Relaxed structures from a DFT study of an adlayer of PF3 on Si-terminated PtSi(011) (axes b < a < c)

They can include metastable forms and reference structures, such as a clean host or a free molecule. Learned potentials proposed many of the starting structures, and made any amorphous part.

A slab (F21P7Pt48Si48), relaxed in rev-vdW-DF2 with the first 48 atoms held:
124
Lattice="13.2958 0 0 -5.9615 11.8844 0 0 0 25" pbc="T T F"
Si 6.135 1.099 6
Si 12.101 1.52 6
Si 1.321 4.07 6
Si 7.286 4.491 6
Si -3.494 7.041 6
Si 2.472 7.462 6
Si 4.988 10.012 6
Si -2.342 10.433 6
Pt 3.877 0.831 6.859
Pt 8.06 2.352 6.859
Pt -0.938 3.802 6.859
Pt 3.245 5.323 6.859
Pt 7.544 6.773 6.859
Pt -1.569 8.294 6.859
Pt 2.729 9.744 6.859
Pt 6.912 11.265 6.859
Pt 10.164 0.376 7.21
Pt 1.167 1.826 7.21
Pt 5.35 3.347 7.21
Pt 9.648 4.797 7.21
Pt 0.535 6.318 7.21
Pt 4.834 7.768 7.21
Pt -4.279 9.289 7.21
Pt 0.019 10.739 7.21
Si 7.906 0.108 8.069
Si 10.422 2.658 8.069
Si 3.091 3.079 8.069
Si 5.607 5.629 8.069
Si -1.723 6.051 8.069
Si 0.793 8.601 8.069
Si 6.758 9.022 8.069
Si -4.021 11.572 8.069
Si 4.608 0.151 9.099
Si 7.124 2.701 9.099
Si -0.206 3.122 9.099
Si 2.31 5.672 9.099
Si 8.275 6.093 9.099
Si -2.505 8.643 9.099
Si 3.461 9.065 9.099
Si 5.977 11.615 9.099
Pt 0.567 0.984 9.958
Pt 4.866 2.433 9.958
Pt 9.049 3.955 9.958
Pt 0.051 5.405 9.958
Pt 4.234 6.926 9.958
Pt 8.533 8.376 9.958
Pt -0.58 9.897 9.958
Pt 3.719 11.347 9.958
Pt -2.671 6.428 10.247
Pt 6.971 0.478 10.3
Pt 11.153 1.958 10.258
Pt 2.146 3.482 10.278
Pt 6.332 4.925 10.271
Pt 1.553 7.886 10.253
Pt 5.817 9.431 10.319
Pt -3.301 10.875 10.287
Si 2.899 1.308 11.034
Si -1.931 4.26 11.036
Si 6.512 7.246 11.036
Si -0.667 7.561 11.106
Si 1.766 10.193 11.079
Si 8.919 1.658 11.257
Si 4.098 4.623 11.269
Si 7.76 10.607 11.274
Si 9.273 7.586 12.226
Si -1.547 10.051 12.25
Si 4.493 10.525 12.245
Si -0.371 1.153 12.296
Si 5.629 1.588 12.257
Si 8.072 4.102 12.291
Si 0.782 4.592 12.257
Si 3.324 7.092 12.31
Pt 1.636 2.421 12.909
Pt 10.044 5.388 12.903
Pt 3.692 0.314 13.043
Pt 10.56 0.92 12.998
Pt 5.727 3.856 13.031
Pt 0.981 6.837 13.036
Pt 0.513 11.304 13.001
Pt -1.152 3.328 13.058
Pt 7.288 6.29 13.062
Pt 5.295 8.375 13.079
Pt -3.902 9.854 13.088
Pt -1.727 7.794 13.242
Pt 2.553 9.272 13.162
Pt 7.954 1.963 13.629
Pt 3.132 4.925 13.607
Pt 6.807 10.958 13.721
Si 7.54 8.592 13.928
Si 0.261 9.037 13.923
Si 2.804 11.495 14.133
Si 3.756 2.529 14.166
Si 10.062 3.292 14.238
Si -1.133 5.552 14.188
Si 1.61 0.337 14.262
Si 5.239 6.182 14.32
P 2.57 5.484 15.744
P 7.284 2.087 15.788
P 6.121 11.321 15.837
F 2.507 7.01 16.139
P 7.896 7.931 16.143
F 6.053 1.213 16.234
P 2.594 1.489 16.201
P 10.987 4.577 16.182
P -0.052 9.362 16.159
F 11.66 0.862 16.329
F 6.859 3.456 16.422
F 1.201 5.028 16.37
F 8.297 6.454 16.419
F 4.925 10.487 16.421
F -1.387 10.032 16.592
F 1.253 2.087 16.829
F -4.229 8.68 16.848
F 8.298 1.612 16.891
F -1.231 3.674 16.91
F 3.514 5.012 16.907
F 2.786 0.138 17.045
F -2.117 5.946 17.031
F -0.084 8.073 17.033
F 0.981 10.226 16.95
F 7.175 11.002 16.971
F 9.739 4.16 17.135
F 3.543 2.302 17.237
F 6.752 8.112 17.192

A slab (F21P7Pt48Si48), relaxed in rev-vdW-DF2 with the first 48 atoms held:
124
Lattice="13.2958 0 0 -5.9615 11.8844 0 0 0 25" pbc="T T F"
Si 6.135 1.099 6
Si 12.101 1.52 6
Si 1.321 4.07 6
Si 7.286 4.491 6
Si -3.494 7.041 6
Si 2.472 7.462 6
Si 4.988 10.012 6
Si -2.342 10.433 6
Pt 3.877 0.831 6.859
Pt 8.06 2.352 6.859
Pt -0.938 3.802 6.859
Pt 3.245 5.323 6.859
Pt 7.544 6.773 6.859
Pt -1.569 8.294 6.859
Pt 2.729 9.744 6.859
Pt 6.912 11.265 6.859
Pt 10.164 0.376 7.21
Pt 1.167 1.826 7.21
Pt 5.35 3.347 7.21
Pt 9.648 4.797 7.21
Pt 0.535 6.318 7.21
Pt 4.834 7.768 7.21
Pt -4.279 9.289 7.21
Pt 0.019 10.739 7.21
Si 7.906 0.108 8.069
Si 10.422 2.658 8.069
Si 3.091 3.079 8.069
Si 5.607 5.629 8.069
Si -1.723 6.051 8.069
Si 0.793 8.601 8.069
Si 6.758 9.022 8.069
Si -4.021 11.572 8.069
Si 4.608 0.151 9.099
Si 7.124 2.701 9.099
Si -0.206 3.122 9.099
Si 2.31 5.672 9.099
Si 8.275 6.093 9.099
Si -2.505 8.643 9.099
Si 3.461 9.065 9.099
Si 5.977 11.615 9.099
Pt 0.567 0.984 9.958
Pt 4.866 2.433 9.958
Pt 9.049 3.955 9.958
Pt 0.051 5.405 9.958
Pt 4.234 6.926 9.958
Pt 8.533 8.376 9.958
Pt -0.58 9.897 9.958
Pt 3.719 11.347 9.958
Pt 2.138 3.464 10.244
Pt 6.966 0.484 10.304
Pt 11.153 1.964 10.26
Pt 6.363 4.918 10.275
Pt -2.681 6.436 10.254
Pt 1.544 7.888 10.273
Pt 5.816 9.412 10.347
Pt -3.309 10.87 10.289
Si 2.886 1.297 11.045
Si -1.953 4.273 11.029
Si 6.543 7.238 11.046
Si 4.131 4.598 11.095
Si -0.678 7.566 11.104
Si 1.757 10.204 11.095
Si 8.909 1.667 11.258
Si 7.747 10.617 11.29
Si 9.239 7.607 12.249
Si -1.57 10.085 12.25
Si 4.458 10.531 12.247
Si -0.399 1.147 12.297
Si 5.616 1.609 12.266
Si 8.076 4.139 12.307
Si 0.719 4.632 12.269
Si 3.228 7.138 12.277
Pt 1.578 2.426 12.887
Pt 10.037 5.416 12.934
Pt 10.539 0.924 12.991
Pt -1.193 3.336 13.047
Pt 0.492 11.328 13.01
Pt 3.677 0.353 13.076
Pt 5.748 3.868 13.068
Pt 7.27 6.337 13.146
Pt 5.242 8.386 13.093
Pt -3.929 9.889 13.088
Pt 3.045 4.845 13.207
Pt 0.927 6.852 13.155
Pt -1.747 7.823 13.225
Pt 2.512 9.295 13.201
Pt 7.951 1.98 13.633
Pt 6.779 10.986 13.782
Si 0.218 9.072 13.943
Si 5.007 6.079 13.958
Si 7.51 8.638 13.965
Si 3.695 2.612 14.138
Si -1.106 5.559 14.181
Si 2.794 11.521 14.165
Si 1.592 0.383 14.285
Si 10.051 3.322 14.274
P 7.278 2.181 15.785
P 6.069 11.382 15.883
P 4.307 6.552 16.076
P 8.29 7.956 16.068
P 2.542 1.723 16.17
P -2.222 4.598 16.205
F -3.471 7.724 16.207
P -0.132 9.454 16.168
F 11.303 0.825 16.287
F 6.005 1.386 16.26
F 2.879 7.14 16.313
F 6.917 3.59 16.38
F 5.066 10.356 16.533
F 7.747 6.598 16.614
F -1.512 10.039 16.595
F 1.145 2.212 16.772
F 8.268 1.706 16.912
F -1.402 3.441 16.912
F 5.151 7.576 16.915
F 0.838 10.427 16.91
F 7.154 11.388 17.023
F 2.898 0.455 17.083
F 3.374 2.723 17.149
F 9.717 4.559 17.088
F 4.285 5.353 17.071
F -1.634 5.785 17.15
F -0.051 8.206 17.1
F 8.04 8.857 17.323

A slab (F21P7Pt48Si48), relaxed in rev-vdW-DF2 with the first 48 atoms held:
124
Lattice="13.2958 0 0 -5.9615 11.8844 0 0 0 25" pbc="T T F"
Si 6.135 1.099 6
Si 12.101 1.52 6
Si 1.321 4.07 6
Si 7.286 4.491 6
Si -3.494 7.041 6
Si 2.472 7.462 6
Si 4.988 10.012 6
Si -2.342 10.433 6
Pt 3.877 0.831 6.859
Pt 8.06 2.352 6.859
Pt -0.938 3.802 6.859
Pt 3.245 5.323 6.859
Pt 7.544 6.773 6.859
Pt -1.569 8.294 6.859
Pt 2.729 9.744 6.859
Pt 6.912 11.265 6.859
Pt 10.164 0.376 7.21
Pt 1.167 1.826 7.21
Pt 5.35 3.347 7.21
Pt 9.648 4.797 7.21
Pt 0.535 6.318 7.21
Pt 4.834 7.768 7.21
Pt -4.279 9.289 7.21
Pt 0.019 10.739 7.21
Si 7.906 0.108 8.069
Si 10.422 2.658 8.069
Si 3.091 3.079 8.069
Si 5.607 5.629 8.069
Si -1.723 6.051 8.069
Si 0.793 8.601 8.069
Si 6.758 9.022 8.069
Si -4.021 11.572 8.069
Si 4.608 0.151 9.099
Si 7.124 2.701 9.099
Si -0.206 3.122 9.099
Si 2.31 5.672 9.099
Si 8.275 6.093 9.099
Si -2.505 8.643 9.099
Si 3.461 9.065 9.099
Si 5.977 11.615 9.099
Pt 0.567 0.984 9.958
Pt 4.866 2.433 9.958
Pt 9.049 3.955 9.958
Pt 0.051 5.405 9.958
Pt 4.234 6.926 9.958
Pt 8.533 8.376 9.958
Pt -0.58 9.897 9.958
Pt 3.719 11.347 9.958
Pt 2.136 3.464 10.245
Pt 6.966 0.486 10.305
Pt 11.153 1.965 10.261
Pt 6.362 4.917 10.274
Pt -2.681 6.438 10.256
Pt 1.542 7.888 10.273
Pt 5.817 9.41 10.349
Pt -3.308 10.872 10.283
Si 2.885 1.298 11.044
Si -1.952 4.274 11.03
Si 6.543 7.237 11.047
Si 4.131 4.597 11.095
Si -0.677 7.565 11.116
Si 1.756 10.203 11.091
Si 8.91 1.668 11.258
Si 7.747 10.618 11.286
Si -1.567 10.083 12.249
Si 4.462 10.528 12.246
Si -0.397 1.148 12.297
Si 5.617 1.609 12.266
Si 8.071 4.142 12.305
Si 0.713 4.637 12.275
Si 3.23 7.137 12.276
Si 9.241 7.608 12.25
Pt 1.576 2.43 12.891
Pt 10.034 5.417 12.934
Pt 10.542 0.921 12.99
Pt -1.194 3.339 13.049
Pt 0.496 11.325 13.011
Pt 3.68 0.353 13.07
Pt 5.749 3.866 13.07
Pt 7.269 6.341 13.149
Pt 5.246 8.385 13.093
Pt -3.926 9.894 13.07
Pt 3.042 4.846 13.205
Pt 0.927 6.855 13.16
Pt -1.752 7.823 13.24
Pt 2.512 9.291 13.191
Pt 7.952 1.978 13.637
Pt 6.784 10.98 13.78
Si 5.007 6.073 13.951
Si 7.523 8.634 13.97
Si 0.217 9.071 13.95
Si 3.694 2.611 14.139
Si -1.116 5.563 14.204
Si 2.8 11.514 14.156
Si 1.594 0.383 14.278
Si 10.042 3.315 14.255
P 7.27 2.124 15.792
P 6.083 11.384 15.881
P 4.345 6.558 16.065
P 8.407 8.085 16.107
F 6 1.303 16.233
P 2.56 1.688 16.177
P -2.278 4.568 16.203
P -0.007 9.458 16.192
F 11.372 0.853 16.298
F 3.034 7.367 16.332
F 6.891 3.512 16.42
F -3.388 8.384 16.411
F 8.323 6.575 16.491
F 5.05 10.388 16.532
F -1.242 10.271 16.678
F 1.184 2.223 16.78
F 8.252 1.619 16.911
F -1.198 3.636 16.892
F 5.351 7.391 16.938
F 1.142 10.231 16.915
F 4.115 5.344 17.015
F 7.176 11.345 17.017
F 2.854 0.395 17.08
F -2.035 5.91 17.083
F -0.118 8.193 17.098
F 3.44 2.632 17.167
F 9.778 4.159 17.172
F 7.752 8.716 17.379

A slab (F24P8Pt48Si48), relaxed in rev-vdW-DF2 with the first 48 atoms held:
128
Lattice="13.2958 0 0 -5.9615 11.8844 0 0 0 25" pbc="T T F"
Si 6.135 1.099 6
Si 12.101 1.52 6
Si 1.321 4.07 6
Si 7.286 4.491 6
Si -3.494 7.041 6
Si 2.472 7.462 6
Si 4.988 10.012 6
Si -2.342 10.433 6
Pt 3.877 0.831 6.859
Pt 8.06 2.352 6.859
Pt -0.938 3.802 6.859
Pt 3.245 5.323 6.859
Pt 7.544 6.773 6.859
Pt -1.569 8.294 6.859
Pt 2.729 9.744 6.859
Pt 6.912 11.265 6.859
Pt 10.164 0.376 7.21
Pt 1.167 1.826 7.21
Pt 5.35 3.347 7.21
Pt 9.648 4.797 7.21
Pt 0.535 6.318 7.21
Pt 4.834 7.768 7.21
Pt -4.279 9.289 7.21
Pt 0.019 10.739 7.21
Si 7.906 0.108 8.069
Si 10.422 2.658 8.069
Si 3.091 3.079 8.069
Si 5.607 5.629 8.069
Si -1.723 6.051 8.069
Si 0.793 8.601 8.069
Si 6.758 9.022 8.069
Si -4.021 11.572 8.069
Si 4.608 0.151 9.099
Si 7.124 2.701 9.099
Si -0.206 3.122 9.099
Si 2.31 5.672 9.099
Si 8.275 6.093 9.099
Si -2.505 8.643 9.099
Si 3.461 9.065 9.099
Si 5.977 11.615 9.099
Pt 0.567 0.984 9.958
Pt 4.866 2.433 9.958
Pt 9.049 3.955 9.958
Pt 0.051 5.405 9.958
Pt 4.234 6.926 9.958
Pt 8.533 8.376 9.958
Pt -0.58 9.897 9.958
Pt 3.719 11.347 9.958
Pt 6.962 0.442 10.293
Pt 11.19 1.948 10.256
Pt 2.115 3.427 10.282
Pt 6.341 4.923 10.256
Pt -2.685 6.427 10.301
Pt 1.547 7.911 10.319
Pt 5.782 9.366 10.263
Pt -3.275 10.869 10.258
Si 8.934 1.669 11.045
Si -1.971 4.266 11.046
Si 2.867 1.286 11.071
Si 4.094 4.637 11.085
Si 6.547 7.221 11.08
Si -0.712 7.609 11.079
Si 7.782 10.533 11.056
Si 1.764 10.189 11.255
Si 5.508 1.635 12.24
Si 3.113 7.227 12.24
Si 9.21 7.526 12.249
Si -1.619 10.155 12.237
Si -0.457 1.269 12.26
Si 0.654 4.62 12.284
Si 4.325 10.561 12.308
Si 8.199 4.223 12.404
Pt 10.543 0.979 12.959
Pt 5.741 3.953 13.047
Pt 5.139 8.354 12.977
Pt 7.774 1.898 13.088
Pt 1.497 2.45 13.1
Pt 0.848 6.959 13.089
Pt -3.918 9.865 13.072
Pt 6.668 10.77 13.134
Pt 0.381 11.306 13.065
Pt 3.597 0.445 13.208
Pt -1.367 3.465 13.191
Pt 2.965 4.934 13.195
Pt 7.324 6.349 13.164
Pt -1.886 7.83 13.185
Pt 2.472 9.46 13.69
Si 1.29 0.167 13.915
Si 4.979 6.11 13.937
Si 3.801 2.784 13.985
Si -1.111 5.697 13.982
Si 0.041 9.108 13.987
Si 7.454 8.646 14.102
Pt 9.794 5.258 14.239
Si 8.654 0.042 14.305
Si 9.695 2.855 14.333
P 3.084 9.024 15.796
F 1.28 4.388 15.99
P -0.043 5.215 16.006
P 0.42 0.172 16.063
P -0.711 9.809 16.102
P 9.325 1.405 16.239
P 3.957 2.229 16.239
P 5.489 5.889 16.186
F -2.254 10.01 16.202
P 9.614 5.977 16.328
F 3.074 7.52 16.294
F 6.234 11.846 16.34
F 4.474 9.459 16.376
F 6.637 4.903 16.598
F 3.457 0.797 16.658
F -0.191 11.145 16.734
F 8.575 7.082 16.777
F 0.66 1.448 16.945
F 5.383 2.218 16.871
F 0.421 6.395 16.924
F 8.06 2.057 16.952
F -0.849 4.358 17.043
F -2.417 6.696 16.995
F 5.9 7.161 16.996
F 2.172 9.584 16.962
F -4.952 10.949 16.997
F 10.513 2.138 17.075
F 4.38 5.324 17.149
F 9.421 0.141 17.261
F 3.175 3.022 17.345
F -0.515 8.856 17.328
F 9.347 4.945 17.488

A slab (F24P8Pt48Si48), relaxed in rev-vdW-DF2 with the first 48 atoms held:
128
Lattice="13.2958 0 0 -5.9615 11.8844 0 0 0 25" pbc="T T F"
Si 6.135 1.099 6
Si 12.101 1.52 6
Si 1.321 4.07 6
Si 7.286 4.491 6
Si -3.494 7.041 6
Si 2.472 7.462 6
Si 4.988 10.012 6
Si -2.342 10.433 6
Pt 3.877 0.831 6.859
Pt 8.06 2.352 6.859
Pt -0.938 3.802 6.859
Pt 3.245 5.323 6.859
Pt 7.544 6.773 6.859
Pt -1.569 8.294 6.859
Pt 2.729 9.744 6.859
Pt 6.912 11.265 6.859
Pt 10.164 0.376 7.21
Pt 1.167 1.826 7.21
Pt 5.35 3.347 7.21
Pt 9.648 4.797 7.21
Pt 0.535 6.318 7.21
Pt 4.834 7.768 7.21
Pt -4.279 9.289 7.21
Pt 0.019 10.739 7.21
Si 7.906 0.108 8.069
Si 10.422 2.658 8.069
Si 3.091 3.079 8.069
Si 5.607 5.629 8.069
Si -1.723 6.051 8.069
Si 0.793 8.601 8.069
Si 6.758 9.022 8.069
Si -4.021 11.572 8.069
Si 4.608 0.151 9.099
Si 7.124 2.701 9.099
Si -0.206 3.122 9.099
Si 2.31 5.672 9.099
Si 8.275 6.093 9.099
Si -2.505 8.643 9.099
Si 3.461 9.065 9.099
Si 5.977 11.615 9.099
Pt 0.567 0.984 9.958
Pt 4.866 2.433 9.958
Pt 9.049 3.955 9.958
Pt 0.051 5.405 9.958
Pt 4.234 6.926 9.958
Pt 8.533 8.376 9.958
Pt -0.58 9.897 9.958
Pt 3.719 11.347 9.958
Pt 6.943 0.445 10.27
Pt 11.204 2.006 10.284
Pt 2.129 3.416 10.27
Pt 6.389 4.977 10.284
Pt -2.685 6.387 10.27
Pt 1.575 7.948 10.284
Pt 5.796 9.358 10.27
Pt -3.24 10.919 10.284
Si 8.918 1.68 11.008
Si 4.103 4.651 11.009
Si -0.711 7.622 11.009
Si 7.771 10.593 11.008
Si 2.848 1.293 11.29
Si -1.967 4.264 11.289
Si 6.515 7.235 11.289
Si 1.7 10.206 11.289
Si -0.539 1.271 12.235
Si 7.942 4.242 12.234
Si 3.128 7.213 12.235
Si -1.686 10.183 12.235
Si 5.37 1.635 12.308
Si 0.557 4.606 12.308
Si 9.038 7.577 12.308
Si 4.224 10.549 12.308
Pt 10.447 1.05 12.906
Pt 5.633 4.021 12.906
Pt 0.819 6.992 12.905
Pt -3.995 9.964 12.906
Pt 7.661 1.912 12.996
Pt 1.405 2.375 13.033
Pt 2.848 4.884 12.999
Pt 9.886 5.346 13.033
Pt -1.967 7.854 12.998
Pt 5.072 8.318 13.033
Pt 6.515 10.826 12.997
Pt 0.257 11.288 13.033
Pt 3.544 0.59 13.689
Pt -1.271 3.562 13.688
Pt 7.213 6.534 13.688
Pt 2.397 9.505 13.687
Si 1.089 0.048 14.128
Si 9.569 3.019 14.128
Si 4.757 5.991 14.127
Si -0.058 8.961 14.129
Si 8.588 0.088 14.266
Si 3.774 3.058 14.266
Si -1.04 6.029 14.266
Si 7.442 9.002 14.267
P 4.117 0.046 15.807
P -0.702 3.021 15.808
P 7.784 5.992 15.807
P 2.969 8.965 15.807
P 9.029 1.635 16.194
P 4.216 4.606 16.194
P -0.594 7.575 16.195
P 7.885 10.55 16.195
F -0.346 11.86 16.248
F 12.136 1.613 16.328
F 0.797 2.955 16.252
F 7.327 4.583 16.325
F 9.281 5.927 16.252
F 2.513 7.556 16.327
F 4.467 8.902 16.251
F -2.305 10.523 16.325
F 7.528 1.787 16.676
F 2.714 4.756 16.675
F -2.095 7.728 16.676
F 6.383 10.706 16.673
F 3.579 0.945 16.965
F -1.243 3.922 16.963
F 7.24 6.89 16.962
F 2.426 9.864 16.962
F 9.573 0.504 17.188
F 9.591 2.805 17.163
F 4.762 3.476 17.188
F 4.774 5.777 17.165
F -0.052 6.443 17.189
F -0.032 8.744 17.166
F 8.423 9.419 17.192
F -4.849 11.72 17.164

A slab (F24P8Pt48Si48), relaxed in rev-vdW-DF2 with the first 48 atoms held:
128
Lattice="13.2958 0 0 -5.9615 11.8844 0 0 0 25" pbc="T T F"
Si 6.135 1.099 6
Si 12.101 1.52 6
Si 1.321 4.07 6
Si 7.286 4.491 6
Si -3.494 7.041 6
Si 2.472 7.462 6
Si 4.988 10.012 6
Si -2.342 10.433 6
Pt 3.877 0.831 6.859
Pt 8.06 2.352 6.859
Pt -0.938 3.802 6.859
Pt 3.245 5.323 6.859
Pt 7.544 6.773 6.859
Pt -1.569 8.294 6.859
Pt 2.729 9.744 6.859
Pt 6.912 11.265 6.859
Pt 10.164 0.376 7.21
Pt 1.167 1.826 7.21
Pt 5.35 3.347 7.21
Pt 9.648 4.797 7.21
Pt 0.535 6.318 7.21
Pt 4.834 7.768 7.21
Pt -4.279 9.289 7.21
Pt 0.019 10.739 7.21
Si 7.906 0.108 8.069
Si 10.422 2.658 8.069
Si 3.091 3.079 8.069
Si 5.607 5.629 8.069
Si -1.723 6.051 8.069
Si 0.793 8.601 8.069
Si 6.758 9.022 8.069
Si -4.021 11.572 8.069
Si 4.608 0.151 9.099
Si 7.124 2.701 9.099
Si -0.206 3.122 9.099
Si 2.31 5.672 9.099
Si 8.275 6.093 9.099
Si -2.505 8.643 9.099
Si 3.461 9.065 9.099
Si 5.977 11.615 9.099
Pt 0.567 0.984 9.958
Pt 4.866 2.433 9.958
Pt 9.049 3.955 9.958
Pt 0.051 5.405 9.958
Pt 4.234 6.926 9.958
Pt 8.533 8.376 9.958
Pt -0.58 9.897 9.958
Pt 3.719 11.347 9.958
Pt 6.962 0.442 10.293
Pt 11.19 1.949 10.256
Pt 2.115 3.427 10.282
Pt 6.341 4.923 10.256
Pt -2.685 6.426 10.301
Pt 1.547 7.911 10.32
Pt 5.782 9.366 10.262
Pt -3.275 10.868 10.258
Si 8.934 1.669 11.045
Si -1.971 4.266 11.046
Si 2.868 1.285 11.07
Si 4.094 4.637 11.084
Si 6.547 7.221 11.081
Si -0.712 7.608 11.078
Si 7.782 10.533 11.056
Si 1.764 10.189 11.255
Si 5.508 1.635 12.24
Si 3.113 7.227 12.24
Si 9.21 7.526 12.249
Si -1.618 10.154 12.237
Si -0.457 1.269 12.26
Si 0.654 4.62 12.284
Si 4.326 10.561 12.307
Si 8.2 4.223 12.404
Pt 10.543 0.979 12.958
Pt 5.742 3.953 13.046
Pt 5.14 8.353 12.977
Pt 7.774 1.898 13.088
Pt 1.498 2.45 13.099
Pt 0.848 6.958 13.09
Pt -3.917 9.865 13.071
Pt 6.668 10.77 13.135
Pt 0.381 11.306 13.065
Pt 3.597 0.444 13.207
Pt -1.367 3.464 13.191
Pt 2.965 4.935 13.194
Pt 7.325 6.348 13.164
Pt -1.886 7.828 13.184
Pt 2.473 9.46 13.688
Si 1.291 0.166 13.914
Si 4.98 6.11 13.937
Si 3.801 2.785 13.983
Si -1.108 5.696 13.985
Si 0.041 9.108 13.986
Si 7.456 8.646 14.103
Pt 9.797 5.258 14.239
Si 8.654 0.042 14.306
Si 9.695 2.855 14.332
P 3.084 9.024 15.795
F 1.283 4.377 15.989
P -0.04 5.203 16.008
P 0.425 0.169 16.065
P -0.713 9.798 16.1
P 9.33 1.404 16.239
P 3.965 2.216 16.228
P 5.484 5.886 16.186
F -2.257 9.996 16.203
P 9.613 5.97 16.331
F 3.071 7.521 16.294
F 6.239 11.838 16.343
F 4.475 9.458 16.376
F 3.456 0.787 16.649
F 6.629 4.897 16.6
F -0.196 11.132 16.739
F 8.575 7.076 16.781
F 0.662 1.446 16.946
F 5.394 2.193 16.852
F 0.424 6.379 16.932
F 8.069 2.058 16.956
F -0.847 4.342 17.04
F -2.418 6.682 17.004
F 5.899 7.159 16.993
F 2.172 9.586 16.96
F -4.944 10.948 17
F 10.522 2.134 17.072
F 4.373 5.327 17.151
F 9.427 0.139 17.259
F 3.195 3.013 17.339
F -0.514 8.838 17.32
F 9.34 4.933 17.485

A slab (F24P8Pt48Si48), relaxed in rev-vdW-DF2 with the first 48 atoms held:
128
Lattice="13.2958 0 0 -5.9615 11.8844 0 0 0 25" pbc="T T F"
Si 6.135 1.099 6
Si 12.101 1.52 6
Si 1.321 4.07 6
Si 7.286 4.491 6
Si -3.494 7.041 6
Si 2.472 7.462 6
Si 4.988 10.012 6
Si -2.342 10.433 6
Pt 3.877 0.831 6.859
Pt 8.06 2.352 6.859
Pt -0.938 3.802 6.859
Pt 3.245 5.323 6.859
Pt 7.544 6.773 6.859
Pt -1.569 8.294 6.859
Pt 2.729 9.744 6.859
Pt 6.912 11.265 6.859
Pt 10.164 0.376 7.21
Pt 1.167 1.826 7.21
Pt 5.35 3.347 7.21
Pt 9.648 4.797 7.21
Pt 0.535 6.318 7.21
Pt 4.834 7.768 7.21
Pt -4.279 9.289 7.21
Pt 0.019 10.739 7.21
Si 7.906 0.108 8.069
Si 10.422 2.658 8.069
Si 3.091 3.079 8.069
Si 5.607 5.629 8.069
Si -1.723 6.051 8.069
Si 0.793 8.601 8.069
Si 6.758 9.022 8.069
Si -4.021 11.572 8.069
Si 4.608 0.151 9.099
Si 7.124 2.701 9.099
Si -0.206 3.122 9.099
Si 2.31 5.672 9.099
Si 8.275 6.093 9.099
Si -2.505 8.643 9.099
Si 3.461 9.065 9.099
Si 5.977 11.615 9.099
Pt 0.567 0.984 9.958
Pt 4.866 2.433 9.958
Pt 9.049 3.955 9.958
Pt 0.051 5.405 9.958
Pt 4.234 6.926 9.958
Pt 8.533 8.376 9.958
Pt -0.58 9.897 9.958
Pt 3.719 11.347 9.958
Pt 6.944 0.445 10.27
Pt 11.203 2.006 10.284
Pt 2.129 3.416 10.27
Pt 6.389 4.977 10.284
Pt -2.685 6.387 10.27
Pt 1.574 7.948 10.284
Pt 5.797 9.358 10.27
Pt -3.24 10.919 10.284
Si 8.918 1.68 11.009
Si 4.103 4.651 11.009
Si -0.711 7.622 11.009
Si 7.77 10.593 11.009
Si 2.848 1.292 11.289
Si -1.966 4.263 11.289
Si 6.515 7.234 11.289
Si 1.701 10.206 11.289
Si -0.539 1.27 12.235
Si 7.943 4.241 12.235
Si 3.128 7.213 12.235
Si -1.686 10.183 12.235
Si 5.371 1.635 12.308
Si 0.557 4.605 12.308
Si 9.039 7.576 12.308
Si 4.224 10.548 12.308
Pt 10.447 1.049 12.906
Pt 5.633 4.021 12.906
Pt 0.818 6.991 12.906
Pt -3.996 9.962 12.905
Pt 7.662 1.912 12.998
Pt 1.406 2.374 13.033
Pt 2.848 4.883 12.998
Pt 9.887 5.345 13.034
Pt -1.966 7.854 12.999
Pt 5.073 8.317 13.034
Pt 6.515 10.825 12.998
Pt 0.258 11.288 13.033
Pt 3.545 0.589 13.686
Pt -1.269 3.559 13.686
Pt 7.212 6.531 13.686
Pt 2.397 9.502 13.685
Si 1.09 0.046 14.129
Si 9.572 3.018 14.129
Si 4.757 5.99 14.129
Si -0.057 8.961 14.129
Si 8.588 0.086 14.266
Si 3.774 3.057 14.267
Si -1.04 6.028 14.267
Si 7.441 8.999 14.266
P 4.116 0.049 15.805
P -0.698 3.016 15.806
P 7.78 5.99 15.807
P 2.966 8.963 15.806
P 9.032 1.634 16.197
F 0.801 2.949 16.248
P 4.215 4.606 16.198
P -0.598 7.576 16.198
P 7.887 10.544 16.197
F -0.347 11.869 16.249
F 12.139 1.608 16.325
F 7.321 4.583 16.327
F 9.277 5.925 16.252
F 2.507 7.555 16.328
F 4.464 8.898 16.251
F -2.303 10.526 16.327
F 7.53 1.787 16.676
F 2.711 4.759 16.673
F -2.101 7.73 16.673
F 6.386 10.696 16.678
F 3.573 0.949 16.959
F -1.238 3.916 16.962
F 7.236 6.891 16.96
F 2.423 9.864 16.959
F 9.575 0.504 17.192
F 9.592 2.805 17.167
F 4.755 3.477 17.196
F 4.771 5.779 17.169
F -0.06 6.445 17.195
F -0.04 8.747 17.169
F 8.431 9.413 17.19
F -4.849 11.714 17.168
